Relaxed surfaces of ONi5F8 (Immm)

Miller indices refer to the conventional cell with roughly a = 9.5 Å, b = 10.8 Å, c = 3.0 Å. A slab's termination, or an adsorbate's site, needn't be the most stable one. Unless it was free, the lattice is the bulk crystal's, which may come from another functional.

A (100) slab (32 F, 20 Ni and 4 O atoms), relaxed in r2SCAN:
56
Lattice="3.04 0 0 0 21.6372 0 0 0 24.2567" pbc="T T F"
F 0 0.004 6.955
F 0 10.823 6.955
Ni 1.52 -0.002 8.113
Ni 1.52 10.817 8.113
F 1.52 2.042 8.395
F 1.52 8.769 8.378
F 1.52 12.861 8.395
F 1.52 19.587 8.378
Ni 0 2.085 9.67
F 0 4.139 9.681
F 0 6.662 9.662
Ni 0 8.719 9.653
O 0 10.809 9.704
Ni 0 12.904 9.67
F 0 14.958 9.681
F 0 17.48 9.662
Ni 0 19.537 9.653
O 0 21.628 9.704
Ni 1.52 5.402 9.869
Ni 1.52 16.221 9.869
F 1.52 1.998 10.989
F 1.52 8.798 10.972
F 1.52 12.816 10.989
F 1.52 19.616 10.972
Ni 1.52 10.806 11.099
Ni 1.52 21.625 11.099
F 1.52 5.415 11.799
F 1.52 16.234 11.799
F 0 10.8 12.457
F 0 21.619 12.457
Ni 0 5.409 13.158
Ni 0 16.228 13.158
F 0 3.399 13.268
F 0 7.418 13.284
F 0 14.218 13.268
F 0 18.237 13.284
Ni 0 10.813 14.388
Ni 0 21.632 14.388
F 1.52 1.258 14.576
Ni 1.52 3.312 14.587
O 1.52 5.406 14.553
Ni 1.52 7.497 14.604
F 1.52 9.554 14.594
F 1.52 12.076 14.576
Ni 1.52 14.131 14.587
O 1.52 16.225 14.553
Ni 1.52 18.316 14.604
F 1.52 20.373 14.594
F 0 3.355 15.862
F 0 7.447 15.879
F 0 14.173 15.862
F 0 18.266 15.879
Ni 0 5.399 16.144
Ni 0 16.218 16.144
F 1.52 5.393 17.302
F 1.52 16.211 17.302

A (100) slab with CO added as an adsorbate (1 C, 64 F, 40 Ni and 9 O atoms), relaxed in r2SCAN with the first 56 atoms held:
114
Lattice="6.08 0 0 0 21.6372 0 0 0 24.2567" pbc="T T F"
F 0 0.004 5.705
F 3.04 0.004 5.705
F 0 10.823 5.705
F 3.04 10.823 5.705
Ni 1.52 -0.002 6.863
Ni 4.56 -0.002 6.863
Ni 1.52 10.817 6.863
Ni 4.56 10.817 6.863
F 1.52 2.042 7.145
F 4.56 2.042 7.145
F 1.52 8.769 7.128
F 4.56 8.769 7.128
F 1.52 12.861 7.145
F 4.56 12.861 7.145
F 1.52 19.587 7.128
F 4.56 19.587 7.128
Ni 0 2.085 8.42
Ni 3.04 2.085 8.42
F 0 4.139 8.431
F 3.04 4.139 8.431
F 0 6.662 8.412
F 3.04 6.662 8.412
Ni 0 8.719 8.403
Ni 3.04 8.719 8.403
Ni 0 12.904 8.42
Ni 3.04 12.904 8.42
F 0 14.958 8.431
F 3.04 14.958 8.431
F 0 17.48 8.412
F 3.04 17.48 8.412
Ni 0 19.537 8.403
Ni 3.04 19.537 8.403
O 0 10.809 8.454
O 3.04 10.809 8.454
O 0 21.628 8.454
O 3.04 21.628 8.454
Ni 1.52 5.402 8.619
Ni 4.56 5.402 8.619
Ni 1.52 16.221 8.619
Ni 4.56 16.221 8.619
F 1.52 1.998 9.739
F 4.56 1.998 9.739
F 1.52 8.798 9.722
F 4.56 8.798 9.722
F 1.52 12.816 9.739
F 4.56 12.816 9.739
F 1.52 19.616 9.722
F 4.56 19.616 9.722
Ni 1.52 10.806 9.849
Ni 4.56 10.806 9.849
Ni 1.52 21.625 9.849
Ni 4.56 21.625 9.849
F 1.52 5.415 10.549
F 4.56 5.415 10.549
F 1.52 16.234 10.549
F 4.56 16.234 10.549
F 3.04 10.797 11.16
F 0 21.616 11.211
F 3.039 21.616 11.211
F 0 10.799 11.266
Ni 3.039 5.386 11.901
Ni 6.079 5.39 11.901
Ni 3.039 16.234 11.902
Ni 6.079 16.231 11.901
F 3.038 3.377 12.023
F 6.078 3.379 12.023
F 3.038 7.386 12.001
F 6.078 7.392 12.006
F 3.039 14.232 11.982
F 6.078 14.226 11.987
F 3.038 18.24 12.044
F 6.078 18.238 12.044
Ni 3.039 10.803 13.066
Ni 3.037 21.62 13.14
Ni 6.077 21.621 13.14
F 1.558 12.093 13.243
F 4.519 12.093 13.244
F 1.517 1.245 13.337
F 4.557 1.246 13.337
Ni 1.517 3.301 13.341
Ni 4.558 3.301 13.341
O 1.517 5.392 13.297
O 4.559 5.392 13.297
Ni 1.522 7.485 13.314
Ni 4.555 7.485 13.314
F 1.558 9.516 13.259
F 4.52 9.516 13.259
Ni 6.079 10.805 13.254
Ni 1.522 14.122 13.295
Ni 4.555 14.122 13.295
O 1.517 16.216 13.298
O 4.559 16.216 13.298
Ni 1.518 18.305 13.363
Ni 4.558 18.305 13.363
F 1.517 20.361 13.353
F 4.557 20.361 13.353
F 3.038 3.355 14.619
F 6.077 3.358 14.618
F 3.038 7.443 14.602
F 6.078 7.464 14.6
F 6.078 14.133 14.581
F 3.038 14.153 14.583
F 3.038 18.24 14.64
F 6.078 18.238 14.64
Ni 3.037 5.401 14.881
Ni 6.077 5.406 14.879
Ni 3.038 16.191 14.882
Ni 6.078 16.186 14.881
C 0.006 10.813 15.25
F 1.516 5.415 16.042
F 4.559 5.415 16.042
F 1.516 16.163 16.043
F 4.559 16.163 16.043
O 0.016 10.812 16.37

A (100) slab (64 F, 40 Ni and 8 O atoms), relaxed in r2SCAN with the first 56 atoms held:
112
Lattice="6.08 0 0 0 21.6372 0 0 0 24.2567" pbc="T T F"
F 0 0.004 5.705
F 3.04 0.004 5.705
F 0 10.823 5.705
F 3.04 10.823 5.705
Ni 1.52 -0.002 6.863
Ni 4.56 -0.002 6.863
Ni 1.52 10.817 6.863
Ni 4.56 10.817 6.863
F 1.52 2.042 7.145
F 4.56 2.042 7.145
F 1.52 8.769 7.128
F 4.56 8.769 7.128
F 1.52 12.861 7.145
F 4.56 12.861 7.145
F 1.52 19.587 7.128
F 4.56 19.587 7.128
Ni 0 2.085 8.42
Ni 3.04 2.085 8.42
F 0 4.139 8.431
F 3.04 4.139 8.431
F 0 6.662 8.412
F 3.04 6.662 8.412
Ni 0 8.719 8.403
Ni 3.04 8.719 8.403
Ni 0 12.904 8.42
Ni 3.04 12.904 8.42
F 0 14.958 8.431
F 3.04 14.958 8.431
F 0 17.48 8.412
F 3.04 17.48 8.412
Ni 0 19.537 8.403
Ni 3.04 19.537 8.403
O 0 10.809 8.454
O 3.04 10.809 8.454
O 0 21.628 8.454
O 3.04 21.628 8.454
Ni 1.52 5.402 8.619
Ni 4.56 5.402 8.619
Ni 1.52 16.221 8.619
Ni 4.56 16.221 8.619
F 1.52 1.998 9.739
F 4.56 1.998 9.739
F 1.52 8.798 9.722
F 4.56 8.798 9.722
F 1.52 12.816 9.739
F 4.56 12.816 9.739
F 1.52 19.616 9.722
F 4.56 19.616 9.722
Ni 1.52 10.806 9.849
Ni 4.56 10.806 9.849
Ni 1.52 21.625 9.849
Ni 4.56 21.625 9.849
F 1.52 5.415 10.549
F 4.56 5.415 10.549
F 1.52 16.234 10.549
F 4.56 16.234 10.549
F 0 10.803 11.208
F 3.04 10.802 11.208
F 0 21.621 11.208
F 3.04 21.621 11.208
Ni 0 5.412 11.906
Ni 3.04 5.413 11.906
Ni 0 16.231 11.907
Ni 3.04 16.23 11.907
F 0 3.401 12.017
F 3.04 3.402 12.017
F 0 7.422 12.033
F 3.04 7.423 12.033
F 0 14.22 12.019
F 3.04 14.219 12.019
F 0 18.24 12.032
F 3.04 18.239 12.031
Ni 0 -0.001 13.136
Ni 3.04 -0.002 13.138
Ni 0 10.817 13.138
Ni 3.04 10.817 13.138
F 1.519 1.261 13.327
F 4.56 1.261 13.326
Ni 1.52 3.317 13.334
Ni 4.56 3.317 13.334
O 1.521 5.41 13.298
O 4.559 5.411 13.299
F 1.52 9.557 13.345
F 4.56 9.557 13.345
F 1.52 12.08 13.329
F 4.56 12.08 13.329
Ni 1.52 14.136 13.337
Ni 4.56 14.136 13.337
O 1.521 16.228 13.299
O 4.559 16.228 13.299
Ni 1.52 18.319 13.35
Ni 4.56 18.319 13.35
F 1.518 20.377 13.344
F 4.561 20.377 13.344
Ni 1.52 7.499 13.351
Ni 4.56 7.5 13.351
F 0 3.363 14.61
F 3.04 3.362 14.61
F 0 7.448 14.628
F 3.04 7.449 14.628
F 0 14.182 14.613
F 3.04 14.182 14.613
F 0 18.268 14.626
F 3.04 18.269 14.625
Ni 0 5.402 14.892
Ni 3.04 5.403 14.891
Ni 0 16.224 14.892
Ni 3.04 16.224 14.891
F 1.521 5.397 16.05
F 4.56 5.397 16.05
F 1.52 16.219 16.05
F 4.56 16.219 16.05

A (100) slab (64 F, 40 Ni and 8 O atoms), relaxed in HSE06+D4 with the first 56 atoms held:
112
Lattice="6.08 0 0 0 21.6372 0 0 0 24.2567" pbc="T T F"
F 0 0.004 5.705
F 3.04 0.004 5.705
F 0 10.823 5.705
F 3.04 10.823 5.705
Ni 1.52 -0.002 6.863
Ni 4.56 -0.002 6.863
Ni 1.52 10.817 6.863
Ni 4.56 10.817 6.863
F 1.52 2.042 7.145
F 4.56 2.042 7.145
F 1.52 8.769 7.128
F 4.56 8.769 7.128
F 1.52 12.861 7.145
F 4.56 12.861 7.145
F 1.52 19.587 7.128
F 4.56 19.587 7.128
Ni 0 2.085 8.42
Ni 3.04 2.085 8.42
F 0 4.139 8.431
F 3.04 4.139 8.431
F 0 6.662 8.412
F 3.04 6.662 8.412
Ni 0 8.719 8.403
Ni 3.04 8.719 8.403
Ni 0 12.904 8.42
Ni 3.04 12.904 8.42
F 0 14.958 8.431
F 3.04 14.958 8.431
F 0 17.48 8.412
F 3.04 17.48 8.412
Ni 0 19.537 8.403
Ni 3.04 19.537 8.403
O 0 10.809 8.454
O 3.04 10.809 8.454
O 0 21.628 8.454
O 3.04 21.628 8.454
Ni 1.52 5.402 8.619
Ni 4.56 5.402 8.619
Ni 1.52 16.221 8.619
Ni 4.56 16.221 8.619
F 1.52 1.998 9.739
F 4.56 1.998 9.739
F 1.52 8.798 9.722
F 4.56 8.798 9.722
F 1.52 12.816 9.739
F 4.56 12.816 9.739
F 1.52 19.616 9.722
F 4.56 19.616 9.722
Ni 1.52 10.806 9.849
Ni 4.56 10.806 9.849
Ni 1.52 21.625 9.849
Ni 4.56 21.625 9.849
F 1.52 5.415 10.549
F 4.56 5.415 10.549
F 1.52 16.234 10.549
F 4.56 16.234 10.549
F 0 10.801 11.236
F 3.04 10.801 11.236
F 0 21.619 11.236
F 3.04 21.619 11.236
Ni 0 5.41 11.906
Ni 3.04 5.41 11.906
Ni 0 16.229 11.906
Ni 3.04 16.229 11.906
F 0 3.39 12.025
F 3.04 3.39 12.025
F 0 7.428 12.041
F 3.04 7.428 12.041
F 0 14.209 12.025
F 3.04 14.209 12.025
F 0 18.247 12.041
F 3.04 18.247 12.041
Ni 0 10.813 13.159
Ni 3.04 10.813 13.159
Ni 0 21.632 13.159
Ni 3.04 21.632 13.159
Ni 1.52 3.308 13.343
Ni 4.56 3.308 13.343
O 1.52 5.406 13.306
O 4.56 5.406 13.306
Ni 1.52 14.127 13.343
Ni 4.56 14.127 13.343
O 1.52 16.225 13.306
O 4.56 16.225 13.306
F 1.52 1.252 13.354
F 4.56 1.252 13.354
Ni 1.52 7.502 13.361
Ni 4.56 7.502 13.361
F 1.52 9.559 13.374
F 4.56 9.559 13.374
F 1.52 12.071 13.354
F 4.56 12.071 13.354
Ni 1.52 18.32 13.361
Ni 4.56 18.32 13.361
F 1.52 20.378 13.374
F 4.56 20.378 13.374
F 0 3.353 14.616
F 3.04 3.353 14.616
F 0 7.449 14.633
F 3.04 7.449 14.633
F 0 14.171 14.616
F 3.04 14.171 14.616
F 0 18.268 14.633
F 3.04 18.268 14.633
Ni 0 5.399 14.921
Ni 3.04 5.399 14.921
Ni 0 16.217 14.921
Ni 3.04 16.217 14.921
F 1.52 5.393 16.072
F 4.56 5.393 16.072
F 1.52 16.211 16.072
F 4.56 16.211 16.072

A (100) slab with CO added as an adsorbate (1 C, 64 F, 40 Ni and 9 O atoms), relaxed in HSE06+D4 with the first 56 atoms held:
114
Lattice="6.08 0 0 0 21.6372 0 0 0 24.2567" pbc="T T F"
F 0 0.004 5.705
F 3.04 0.004 5.705
F 0 10.823 5.705
F 3.04 10.823 5.705
Ni 1.52 -0.002 6.863
Ni 4.56 -0.002 6.863
Ni 1.52 10.817 6.863
Ni 4.56 10.817 6.863
F 1.52 2.042 7.145
F 4.56 2.042 7.145
F 1.52 8.769 7.128
F 4.56 8.769 7.128
F 1.52 12.861 7.145
F 4.56 12.861 7.145
F 1.52 19.587 7.128
F 4.56 19.587 7.128
Ni 0 2.085 8.42
Ni 3.04 2.085 8.42
F 0 4.139 8.431
F 3.04 4.139 8.431
F 0 6.662 8.412
F 3.04 6.662 8.412
Ni 0 8.719 8.403
Ni 3.04 8.719 8.403
Ni 0 12.904 8.42
Ni 3.04 12.904 8.42
F 0 14.958 8.431
F 3.04 14.958 8.431
F 0 17.48 8.412
F 3.04 17.48 8.412
Ni 0 19.537 8.403
Ni 3.04 19.537 8.403
O 0 10.809 8.454
O 3.04 10.809 8.454
O 0 21.628 8.454
O 3.04 21.628 8.454
Ni 1.52 5.402 8.619
Ni 4.56 5.402 8.619
Ni 1.52 16.221 8.619
Ni 4.56 16.221 8.619
F 1.52 1.998 9.739
F 4.56 1.998 9.739
F 1.52 8.798 9.722
F 4.56 8.798 9.722
F 1.52 12.816 9.739
F 4.56 12.816 9.739
F 1.52 19.616 9.722
F 4.56 19.616 9.722
Ni 1.52 10.806 9.849
Ni 4.56 10.806 9.849
Ni 1.52 21.625 9.849
Ni 4.56 21.625 9.849
F 1.52 5.415 10.549
F 4.56 5.415 10.549
F 1.52 16.234 10.549
F 4.56 16.234 10.549
F 0 10.802 11.239
F 3.04 10.802 11.239
F 3.04 21.619 11.186
F 0 21.622 11.285
Ni 0 5.422 11.907
Ni 3.04 5.425 11.907
Ni 0 16.221 11.907
Ni 3.04 16.217 11.907
F 0 3.411 12.011
F 3.04 3.417 12.006
F 0 14.203 12.047
F 3.04 14.202 12.048
F 0 18.231 12.026
F 3.04 18.224 12.02
F 0 7.438 12.061
F 3.04 7.439 12.062
Ni 3.04 21.635 13.092
Ni 0 10.816 13.165
Ni 3.04 10.816 13.165
Ni 0 -0.001 13.261
F 1.557 1.279 13.291
F 4.522 1.279 13.291
Ni 1.523 3.309 13.321
Ni 4.556 3.309 13.321
O 1.518 5.411 13.315
O 4.561 5.411 13.315
O 1.518 16.226 13.315
O 4.561 16.226 13.315
Ni 1.523 18.325 13.336
Ni 4.556 18.325 13.336
F 1.557 20.356 13.31
F 4.522 20.356 13.311
Ni 1.519 7.502 13.383
Ni 4.56 7.502 13.383
F 1.52 9.561 13.392
F 4.56 9.561 13.392
F 1.52 12.074 13.374
F 4.56 12.074 13.374
Ni 1.519 14.132 13.368
Ni 4.56 14.132 13.368
F 0 3.326 14.606
F 3.04 3.347 14.607
F 0 14.192 14.643
F 3.04 14.19 14.643
F 0 18.301 14.621
F 3.04 18.281 14.622
F 0 7.435 14.657
F 3.04 7.438 14.657
Ni 3.039 5.386 14.926
Ni 6.079 5.381 14.923
Ni -0.001 16.244 14.923
Ni 3.039 16.238 14.927
C 0 0.014 15.35
F 1.518 5.358 16.082
F 4.561 5.358 16.082
F 1.518 16.256 16.082
F 4.561 16.256 16.082
O 0 0.021 16.463
